Relaxed point defects in AlTaO4 (C2/m)

Each is one defect in a periodic cell, named by the atoms that it adds and removes. Nearby atoms may have rearranged, and its site needn't be the most stable one. Unless it was free, the lattice is the bulk crystal's, which may come from another functional.

One interstitial Li atom (Al32LiO128Ta32, charge +1), relaxed in r2SCAN:
193
Lattice="12.1316 7.5566 0.0024 -12.1316 7.5566 -0.0024 8.2052 0 12.3046" pbc="T T T"
O 1.665 3.779 0.168
O -4.411 5.674 0.161
O 7.722 5.668 0.171
O -10.469 7.553 0.166
O 1.663 7.561 0.168
O -4.41 9.446 0.169
O 7.721 9.439 0.163
O 1.655 11.335 0.161
Ta -1.804 3.778 1.639
Ta -7.878 5.667 1.627
Ta 4.26 5.669 1.642
Ta -1.805 7.557 1.643
Ta 10.326 7.556 1.645
Ta -7.871 9.445 1.639
Ta 4.254 9.446 1.63
Ta -1.806 11.335 1.642
O 3.764 3.779 1.834
O -2.308 5.668 1.832
O 9.822 5.667 1.836
O -8.369 7.553 1.832
O 3.762 7.561 1.834
O -2.309 9.446 1.833
O 9.824 9.445 1.834
O 3.76 11.335 1.827
Al 1.809 3.778 1.978
Al -4.256 5.669 1.968
Al 7.872 5.668 1.984
Al -10.323 7.557 1.977
Al 1.808 7.557 1.98
Al -4.259 9.445 1.982
Al 7.876 9.444 1.97
Al 1.806 11.335 1.974
O 2.18 1.888 2.204
O -3.895 3.778 2.2
O -0.013 3.778 2.246
O 2.181 5.669 2.205
O -3.893 7.556 2.209
O -0.013 7.56 2.25
O 8.239 7.557 2.211
O 2.181 9.447 2.201
O -3.892 11.335 2.207
O -0.014 11.335 2.25
O 2.181 13.223 2.201
O -6.082 5.67 2.254
O 6.051 5.676 2.256
O 12.119 7.553 2.252
O -6.081 9.437 2.254
O 6.05 9.443 2.257
O 4.117 1.888 3.912
O -1.95 3.778 3.907
O -4.145 5.667 3.948
O 4.117 5.668 3.912
O -1.947 7.557 3.91
O 10.184 7.556 3.912
O 4.122 9.454 3.911
O -1.948 11.335 3.91
O 1.932 11.335 3.949
O 4.122 13.216 3.912
O 1.927 3.778 3.951
O 7.986 5.668 3.959
O 1.931 7.561 3.957
O 14.063 7.553 3.959
O -4.145 9.444 3.956
O 7.987 9.446 3.95
Al 2.294 1.889 4.176
Al 8.363 3.778 4.181
Al 2.294 5.667 4.176
Al -3.764 7.561 4.177
Al 8.368 7.552 4.18
Al 2.293 9.448 4.176
Al 8.365 11.335 4.168
Al 2.293 13.221 4.176
O 0.344 1.888 4.322
O 6.408 3.778 4.326
O 0.344 5.668 4.322
O 0.35 9.446 4.333
O 6.396 11.334 4.308
O 0.349 13.223 4.332
O -5.724 7.548 4.357
O 6.408 7.564 4.36
Ta 5.905 1.896 4.519
Ta -0.157 3.778 4.511
Ta 5.905 5.66 4.519
Ta -0.155 7.556 4.515
Ta 11.977 7.557 4.518
Ta 5.917 9.436 4.481
Ta -0.156 11.335 4.517
Ta 5.917 13.234 4.481
O 2.442 1.89 5.986
O 8.505 3.778 5.99
O 2.442 5.666 5.986
O -3.628 7.548 5.988
O 8.506 7.562 5.99
O 2.476 9.487 5.994
O 8.488 11.334 5.981
O 2.474 13.183 5.993
O 5.762 1.892 6.321
O -0.305 3.779 6.315
O 5.763 5.665 6.321
O -0.298 7.56 6.32
O 11.834 7.554 6.322
O 5.702 9.574 6.315
O -0.297 11.335 6.322
O 5.703 13.096 6.315
Li 4.864 11.335 6.744
Ta 2.297 1.895 7.788
Ta 8.364 3.778 7.794
Ta 2.296 5.662 7.788
Ta 8.369 7.549 7.793
Ta -3.763 7.564 7.791
Ta 2.278 9.439 7.8
Ta 8.358 11.335 7.785
Ta 2.278 13.231 7.8
O 7.861 1.888 7.983
O 1.793 3.779 7.981
O 7.861 5.669 7.983
O 1.798 7.558 7.975
O 13.93 7.556 7.978
O 7.842 9.445 7.969
O 1.798 11.335 7.989
O 7.842 13.224 7.969
Al 5.907 1.898 8.131
Al -0.159 3.778 8.122
Al 5.907 5.658 8.131
Al -0.157 7.551 8.128
Al 11.974 7.563 8.13
Al -0.162 11.335 8.131
Al 5.931 9.396 8.151
Al 5.931 13.274 8.151
O 0.212 5.666 8.349
O 6.27 7.549 8.347
O -5.862 7.564 8.344
O 6.232 11.335 8.319
O 4.086 1.891 8.396
O 6.278 3.778 8.356
O 10.153 3.778 8.401
O 4.086 5.665 8.396
O 12.344 5.669 8.357
O -1.976 7.554 8.394
O 10.156 7.559 8.396
O 0.213 9.444 8.354
O 12.344 9.448 8.352
O 4.092 9.501 8.37
O 10.145 11.335 8.382
O 4.092 13.168 8.37
O 8.201 11.335 10.034
O 6.024 1.89 10.102
O 8.217 3.778 10.06
O 12.095 3.778 10.103
O 2.148 5.668 10.054
O 6.024 5.666 10.102
O 14.286 5.673 10.055
O -3.916 7.553 10.051
O -0.041 7.556 10.099
O 8.216 7.56 10.054
O 12.091 7.557 10.101
O 2.154 9.441 10.053
O 6.027 9.443 10.097
O 14.28 9.445 10.057
O 12.08 11.335 10.098
O 6.027 13.227 10.097
Al 6.395 3.778 10.332
Al 0.325 5.665 10.32
Al 12.459 5.668 10.335
Al 6.397 7.547 10.336
Al 18.528 7.566 10.338
Al 0.328 9.445 10.332
Al 12.457 9.448 10.322
Al 6.387 11.334 10.337
O 4.439 3.778 10.473
O -1.629 5.664 10.466
O 10.509 5.669 10.475
O 4.441 7.562 10.459
O 16.573 7.55 10.461
O -1.623 9.444 10.472
O 10.503 9.448 10.469
O 4.446 11.334 10.478
Ta 10.008 3.778 10.67
Ta 3.939 5.667 10.661
Ta 16.074 5.667 10.675
Ta -2.124 7.556 10.667
Ta 10.008 7.557 10.67
Ta 3.942 9.445 10.673
Ta 16.071 9.445 10.664
Ta 9.998 11.335 10.661
O 6.54 3.778 12.14
O 0.474 5.665 12.13
O 12.613 5.67 12.142
O 6.539 7.556 12.142
O 18.67 7.556 12.144
O 0.481 9.443 12.14
O 12.605 9.448 12.133
O 6.542 11.334 12.141

One interstitial Co atom (Al16CoO64Ta16, charge +3, atomic moments summing to 1.9 μB), loosely relaxed in r2SCAN:
97
Lattice="1.9632 7.5566 -6.1511 1.9632 -7.5566 -6.1511 -10.1684 0 -6.1535" pbc="T T T"
Al -4.423 -0.023 -16.494
O -6.238 -0.009 -16.225
O -4.313 -0.009 -14.521
Al -3.945 -1.9 -14.308
Al -3.965 1.861 -14.294
O -5.902 1.889 -14.155
O -5.886 -1.899 -14.141
O 0.191 -0.049 -14.103
Ta -6.364 -3.787 -13.926
Ta -6.38 -0.016 -13.945
Ta -6.37 3.77 -13.914
O -3.784 -1.902 -12.499
O 2.268 0.002 -12.462
O -3.779 1.886 -12.49
O -0.417 1.99 -12.172
O -6.48 -3.788 -12.124
O -0.493 -1.918 -12.148
O -6.526 -0.006 -12.147
O -6.55 3.769 -12.134
Ta -3.971 -5.686 -10.718
Ta -3.971 -1.889 -10.718
Ta 2.15 -0.018 -10.653
Ta -3.94 1.881 -10.69
Ta -3.94 5.657 -10.69
O 1.623 -1.9 -10.467
O -4.429 -0.009 -10.493
O 1.627 1.896 -10.455
O -4.422 3.769 -10.49
O -4.393 -3.788 -10.446
Al -0.306 -1.905 -10.353
Al -6.336 -3.788 -10.323
Al -6.387 0.004 -10.343
Al -0.327 1.793 -10.276
Al -6.379 3.769 -10.32
O -0.034 3.768 -10.327
O -6.001 -5.674 -10.121
O -8.161 -3.787 -10.118
O 0.027 -3.788 -10.073
O -6.001 -1.902 -10.121
O -8.202 -0.012 -10.074
O 0.036 -0.021 -10.098
O -2.136 1.847 -10.068
O -6.009 1.882 -10.119
O -6.008 5.655 -10.119
O -2.136 5.691 -10.068
O -2.151 -5.685 -10.039
O -2.151 -1.891 -10.039
O -8.2 3.77 -10.03
O 1.968 3.769 -8.453
O -4.096 -5.746 -8.397
O -0.228 -5.664 -8.36
O -6.279 -3.788 -8.356
O -0.228 -1.912 -8.361
O -4.096 -1.828 -8.397
O -6.276 -0.01 -8.37
O 1.994 -0.013 -8.413
O -4.083 1.892 -8.409
O -0.182 1.92 -8.372
O -6.263 3.769 -8.359
O -4.082 5.645 -8.41
O -0.182 5.618 -8.371
O 1.979 -3.788 -8.336
Al 0.184 -3.788 -8.154
Al -5.909 1.881 -8.157
Al -5.928 -1.88 -8.142
Al 0.209 -0.004 -8.105
Ta -2.302 -5.797 -7.975
O -1.923 -3.788 -7.951
O -7.865 -1.908 -8.003
Ta -2.301 -1.778 -7.975
O -1.772 0.031 -7.951
O -7.85 1.881 -7.991
O -1.746 3.769 -7.986
Al 0.183 3.769 -7.989
Ta -8.344 -0.002 -7.794
Ta -2.316 1.92 -7.8
Ta -2.316 5.617 -7.8
O 0.007 -3.787 -6.302
O -5.742 -1.905 -6.339
O 0.305 -0.022 -6.31
O -5.748 1.883 -6.348
O 0.371 3.769 -6.25
Co -1.962 -3.788 -6.053
O -2.381 -2.01 -6.02
O -8.489 -0.013 -5.996
O -2.457 1.898 -5.997
Ta 0.187 -0.001 -4.502
Ta 0.188 3.769 -4.451
Ta 0.233 -3.789 -4.388
O -0.338 -1.916 -4.303
O -6.392 -0.01 -4.341
O -0.34 1.881 -4.317
Al -2.27 1.886 -4.202
Al -2.291 -1.812 -4.124
O -1.928 0.002 -3.947
O 0.03 -0.007 -2.262
Al -1.755 -0.015 -1.954

One interstitial Co atom (Al16CoO64Ta16, charge +1, atomic moments summing to 2 μB), loosely relaxed in r2SCAN:
97
Lattice="1.9632 7.5566 -6.1511 1.9632 -7.5566 -6.1511 -10.1684 0 -6.1535" pbc="T T T"
Al -4.432 -0.013 -16.478
O -6.25 -0.006 -16.205
O -4.316 -0.006 -14.506
Al -3.949 -1.898 -14.287
Al -3.962 1.879 -14.278
O -5.894 -1.898 -14.134
O 0.175 -0.022 -14.089
O -5.902 1.883 -14.134
Ta -6.385 -3.787 -13.939
Ta -6.392 -0.011 -13.936
Ta -6.404 3.77 -13.941
O -3.796 -1.898 -12.476
O -3.787 1.882 -12.468
O 2.276 0.005 -12.448
O -6.529 -3.788 -12.136
O -0.497 -1.913 -12.128
O -6.541 -0.009 -12.135
O -0.495 1.867 -12.113
O -6.546 3.769 -12.141
Ta -3.959 -5.682 -10.681
Ta -3.96 -1.893 -10.682
Ta -3.944 1.878 -10.665
Ta -3.944 5.66 -10.665
Ta 2.132 -0.013 -10.645
O -4.424 -3.788 -10.463
O 1.622 -1.9 -10.474
O -4.447 -0.009 -10.479
O 1.603 1.885 -10.463
O -4.433 3.769 -10.473
Al -6.387 -3.788 -10.328
Al -0.325 -1.905 -10.327
Al -6.395 -0.006 -10.328
Al -0.332 1.803 -10.263
Al -6.39 3.769 -10.33
O -6.022 -5.674 -10.109
O -8.21 -3.789 -10.065
O 0.038 -3.788 -10.091
O -6.022 -1.901 -10.109
O -8.213 -0.012 -10.054
O 0.038 -0.028 -10.08
O -6.021 1.881 -10.105
O -8.209 3.77 -10.058
O -0.014 3.768 -10.133
O -6.021 5.657 -10.105
O -2.157 -5.712 -10.039
O -2.158 -1.864 -10.04
O -2.152 1.845 -10.041
O -2.151 5.693 -10.043
O -4.099 -5.702 -8.404
O -6.282 -3.787 -8.355
O 1.988 -3.788 -8.397
O -4.1 -1.871 -8.403
O -6.28 -0.012 -8.356
O 1.982 -0.013 -8.393
O -4.091 1.878 -8.393
O -6.276 3.769 -8.354
O 1.965 3.769 -8.417
O -4.09 5.659 -8.393
O -0.219 -5.673 -8.345
O -0.22 -1.902 -8.347
O -0.209 1.878 -8.341
O -0.209 5.658 -8.341
O -1.809 -3.787 -8.069
Al 0.184 -3.787 -8.136
Al -5.925 -1.897 -8.127
Al 0.173 -0.023 -8.096
Al -5.912 1.88 -8.135
Al 0.154 3.768 -8.098
O -7.866 -1.901 -7.983
O -7.858 1.88 -7.983
O -1.789 3.769 -7.979
Ta -2.309 -5.716 -7.868
Ta -2.31 -1.86 -7.868
O -1.789 0.003 -7.938
Ta -8.355 -0.006 -7.785
Ta -2.309 1.891 -7.78
Ta -2.309 5.647 -7.78
O 0.301 -3.782 -6.319
O -5.751 -1.899 -6.318
O 0.313 -0.026 -6.297
O -5.759 1.88 -6.324
O 0.315 3.769 -6.306
Co -2.388 -3.793 -6.083
O -2.448 -1.891 -5.963
O -8.504 -0.01 -5.984
O -2.46 1.892 -5.977
Ta 0.178 -3.788 -4.493
Ta 0.168 -0.007 -4.494
Ta 0.172 3.768 -4.501
O -0.359 -1.904 -4.307
O -6.41 -0.01 -4.327
O -0.341 1.88 -4.323
Al -2.288 1.885 -4.175
Al -2.295 -1.823 -4.113
O -1.926 0.008 -3.929
O 0.019 -0.006 -2.241
Al -1.79 0.002 -1.945

One interstitial Co atom (Al16CoO64Ta16, charge -1), loosely relaxed in r2SCAN:
97
Lattice="1.9632 7.5566 -6.1511 1.9632 -7.5566 -6.1511 -10.1684 0 -6.1535" pbc="T T T"
Al -4.385 -0.025 -16.485
O -6.229 -0.008 -16.227
O -4.321 -0.005 -14.499
Al -3.957 -1.903 -14.296
Al -3.932 1.878 -14.276
O 0.198 -0.019 -14.158
O -5.923 -1.897 -14.134
O -5.9 1.888 -14.147
Ta -6.391 3.772 -13.96
Ta -6.413 -3.785 -13.936
Ta -6.383 -0.004 -13.949
O -3.816 -1.897 -12.483
O 2.304 -0.005 -12.484
O -3.819 1.893 -12.484
O -0.504 -1.859 -12.177
O -0.417 1.864 -12.153
O -6.771 3.772 -12.199
O -6.539 -3.786 -12.132
O -6.533 -0.007 -12.147
Ta -3.942 -5.711 -10.676
Ta -3.942 -1.86 -10.675
Ta 2.159 -0.019 -10.678
Ta -3.962 2.035 -10.672
O -4.806 3.771 -10.68
Ta -3.962 5.506 -10.673
O -4.426 -3.785 -10.473
O 1.616 -1.895 -10.514
O -4.404 0.018 -10.469
O 1.672 1.877 -10.494
Al -0.341 -1.884 -10.381
Al -6.545 3.773 -10.379
Al -6.348 -3.786 -10.326
Al -6.349 0.01 -10.333
Al -0.246 1.837 -10.349
O -6.011 -5.684 -10.101
O -2.144 -5.688 -10.068
O -8.182 -3.785 -10.092
O 0.028 -3.786 -10.142
O -6.011 -1.886 -10.102
O -2.145 -1.885 -10.068
O -8.192 -0.008 -10.076
O 0.069 -0.011 -10.123
O -6.082 1.867 -10.102
O -2.074 1.891 -10.066
O 0.055 3.77 -10.115
O -6.082 5.676 -10.102
O -2.073 5.661 -10.068
O -8.282 3.773 -10.009
Co -2.184 3.777 -9.953
O 2.008 3.77 -8.472
O -4.074 -5.685 -8.391
O -0.199 -5.675 -8.384
O -6.27 -3.785 -8.363
O 1.956 -3.786 -8.4
O -4.075 -1.887 -8.391
O -0.201 -1.897 -8.384
O 1.995 -0.017 -8.421
O -4.108 1.869 -8.411
O -0.156 1.879 -8.376
O -6.317 3.772 -8.356
O -4.11 5.678 -8.412
O -0.155 5.66 -8.377
O -6.283 -0.008 -8.348
Al 0.141 -3.786 -8.152
Al -5.896 -1.891 -8.124
Al 0.17 -0.009 -8.144
Al -5.92 1.89 -8.146
Al 0.24 3.77 -8.085
O -1.79 -3.787 -7.999
O -7.863 -1.901 -7.997
O -1.768 0.003 -8.011
O -7.885 1.883 -7.984
Ta -2.293 5.629 -7.85
Ta -2.278 -5.691 -7.813
Ta -2.279 -1.881 -7.815
Ta -8.346 -0.009 -7.798
Ta -2.292 1.91 -7.845
O -1.61 3.769 -7.763
O 0.31 -3.786 -6.342
O -5.784 -1.907 -6.333
O 0.339 -0.012 -6.334
O -5.779 1.884 -6.333
O 0.461 3.771 -6.292
O -2.377 -1.88 -6.003
O -8.498 -0.006 -5.997
O -2.467 1.838 -6.022
Ta 0.203 -3.787 -4.535
Ta 0.195 0.003 -4.528
Ta 0.128 3.77 -4.519
O -0.346 1.88 -4.361
O -0.292 -1.893 -4.342
O -6.37 -0.031 -4.319
Al -2.208 -1.851 -4.199
Al -2.303 1.868 -4.225
O -1.893 -0.004 -3.971
O 0.032 0.001 -2.27
Al -1.793 -0.009 -1.992

One interstitial Co atom (Al16CoO64Ta16, charge +2, atomic moments summing to 2.9 μB), loosely relaxed in r2SCAN:
97
Lattice="1.9632 7.5566 -6.1511 1.9632 -7.5566 -6.1511 -10.1684 0 -6.1535" pbc="T T T"
Al -4.423 -0.017 -16.49
O -6.24 -0.007 -16.219
O -4.31 -0.009 -14.517
Al -3.944 -1.9 -14.301
Al -3.955 1.866 -14.289
O -5.89 -1.899 -14.143
O 0.184 -0.028 -14.113
O -5.894 1.886 -14.146
Ta -6.381 -3.787 -13.939
Ta -6.383 -0.015 -13.945
Ta -6.361 3.769 -13.916
O -3.787 -1.898 -12.493
O 2.273 0.017 -12.461
O -3.781 1.886 -12.482
O -0.463 1.94 -12.152
O -6.5 -3.787 -12.135
O -0.488 -1.905 -12.147
O -6.531 -0.008 -12.146
O -6.54 3.769 -12.132
Ta -3.955 -5.687 -10.704
Ta -3.955 -1.888 -10.705
Ta 2.145 -0.017 -10.655
Ta -3.94 1.88 -10.679
Ta -3.94 5.658 -10.68
O -4.397 -3.787 -10.462
O 1.629 -1.9 -10.481
O -4.438 -0.007 -10.49
O 1.626 1.892 -10.453
O -4.427 3.769 -10.482
Al -0.314 -1.898 -10.351
Al -6.344 -3.788 -10.33
Al -6.387 -0.002 -10.339
Al -0.331 1.804 -10.275
Al -6.384 3.769 -10.32
O -6.004 -5.674 -10.117
O -2.149 -5.722 -10.053
O -8.168 -3.787 -10.101
O 0.042 -3.788 -10.106
O -6.004 -1.902 -10.116
O -2.149 -1.852 -10.054
O -8.203 -0.013 -10.068
O 0.044 -0.02 -10.099
O -6.014 1.882 -10.114
O -2.141 1.855 -10.06
O 0.01 3.768 -10.141
O -6.014 5.655 -10.114
O -2.141 5.683 -10.061
O -8.208 3.77 -10.05
O -4.091 -5.715 -8.403
O -0.217 -5.669 -8.366
O -6.271 -3.788 -8.356
O 1.975 -3.788 -8.361
O -4.091 -1.859 -8.403
O -0.217 -1.907 -8.366
O -6.274 -0.009 -8.366
O 1.992 -0.014 -8.408
O -4.083 1.883 -8.407
O -0.195 1.885 -8.353
O -6.27 3.769 -8.359
O 1.993 3.769 -8.429
O -4.083 5.654 -8.407
O -0.195 5.651 -8.353
Al 0.173 -3.788 -8.175
O -1.863 -3.788 -8.109
Al -5.918 -1.884 -8.138
Al 0.193 -0.014 -8.108
Al -5.907 1.881 -8.15
Al 0.167 3.768 -8.082
O -7.858 -1.904 -7.995
O -1.78 0.009 -7.961
O -7.853 1.881 -7.991
O -1.771 3.769 -7.983
Ta -2.3 -5.752 -7.923
Ta -2.299 -1.823 -7.923
Ta -8.346 -0.003 -7.794
Ta -2.306 1.902 -7.797
Ta -2.306 5.636 -7.797
O 0.054 -3.788 -6.309
O -5.745 -1.904 -6.331
O 0.309 -0.036 -6.31
O -5.75 1.88 -6.341
O 0.345 3.769 -6.304
Co -1.891 -3.788 -6.065
O -2.426 -1.96 -6.001
O -8.494 -0.011 -5.995
O -2.452 1.885 -5.995
Ta 0.182 -0.003 -4.504
Ta 0.181 3.768 -4.502
Ta 0.215 -3.788 -4.388
O -0.338 -1.911 -4.302
O -6.401 -0.011 -4.338
O -0.334 1.88 -4.33
Al -2.277 1.878 -4.2
Al -2.294 -1.823 -4.124
O -1.919 0 -3.948
O 0.028 -0.006 -2.256
Al -1.77 -0.006 -1.957

One interstitial Co atom (Al16CoO64Ta16, charge +4, atomic moments summing to 1 μB), loosely relaxed in r2SCAN:
97
Lattice="1.9632 7.5566 -6.1511 1.9632 -7.5566 -6.1511 -10.1684 0 -6.1535" pbc="T T T"
Al -4.423 -0.029 -16.495
O -6.235 -0.009 -16.227
O -4.316 -0.01 -14.522
Al -3.949 -1.9 -14.313
Al -3.97 1.851 -14.295
O -5.908 1.895 -14.16
O -5.892 -1.901 -14.14
O 0.194 -0.053 -14.097
Ta -6.365 -3.788 -13.916
Ta -6.38 -0.02 -13.943
Ta -6.346 3.769 -13.876
O -3.784 -1.899 -12.505
O 2.267 0.009 -12.461
O -3.786 1.893 -12.493
O -0.497 -1.916 -12.155
O -0.39 2.038 -12.179
O -6.46 -3.788 -12.115
O -6.523 -0.004 -12.147
O -6.545 3.769 -12.109
Ta -3.98 -5.689 -10.733
Ta -3.98 -1.887 -10.732
Ta 2.16 -0.026 -10.652
Ta -3.945 1.881 -10.692
Ta -3.946 5.656 -10.693
O 1.623 -1.901 -10.465
O -4.426 -0.009 -10.493
O 1.632 1.907 -10.462
O -4.418 3.769 -10.483
O -4.38 -3.788 -10.434
Al -0.299 -1.901 -10.368
O -0.038 3.769 -10.36
Al -6.313 -3.788 -10.32
Al -6.386 0.009 -10.344
Al -0.329 1.788 -10.269
Al -6.378 3.769 -10.296
O -8.146 -3.788 -10.162
O -5.995 -5.673 -10.121
O 0.023 -3.788 -10.085
O -5.995 -1.903 -10.121
O -8.199 -0.012 -10.076
O 0.036 -0.018 -10.103
O -2.134 1.845 -10.076
O -6.008 1.883 -10.118
O -6.008 5.654 -10.117
O -2.134 5.694 -10.077
O -2.149 -5.678 -10.04
O -2.149 -1.898 -10.04
O -8.205 3.769 -10.013
O -4.099 -5.759 -8.385
O -0.228 -5.66 -8.361
O -6.284 -3.788 -8.353
O -0.228 -1.915 -8.361
O -4.099 -1.816 -8.385
O -6.279 -0.01 -8.371
O 1.995 -0.003 -8.421
O -4.084 1.891 -8.412
O -0.177 1.928 -8.375
O -6.263 3.769 -8.351
O 1.969 3.769 -8.441
O -4.084 5.646 -8.412
O -0.177 5.61 -8.375
O 1.958 -3.788 -8.296
Al 0.163 -3.788 -8.193
Al -5.912 1.881 -8.162
Al -5.933 -1.87 -8.144
Al 0.218 0.001 -8.101
Ta -2.303 -5.816 -8.024
O -7.871 -1.914 -8.009
Ta -2.303 -1.759 -8.024
O -7.855 1.881 -7.989
O -1.742 3.769 -7.989
Al 0.17 3.769 -7.96
O -1.933 -3.788 -7.939
O -1.769 0.034 -7.945
Ta -8.343 0.001 -7.792
Ta -2.325 1.925 -7.803
Ta -2.324 5.613 -7.804
O -5.747 1.88 -6.354
O -0.153 -3.787 -6.29
O -5.749 -1.912 -6.342
O 0.305 -0.028 -6.31
O 0.391 3.77 -6.236
Co -1.912 -3.788 -6.064
O -2.353 -2.057 -6.029
O -8.486 -0.016 -5.996
O -2.461 1.897 -6.003
Ta 0.197 0.007 -4.5
Ta 0.194 3.769 -4.443
Ta 0.243 -3.788 -4.276
O -0.331 -1.926 -4.311
O -6.389 -0.01 -4.341
O -0.34 1.882 -4.315
Al -2.263 1.882 -4.217
Al -2.292 -1.807 -4.118
O -1.927 -0.001 -3.952
O 0.031 -0.016 -2.269
Al -1.745 -0.02 -1.951
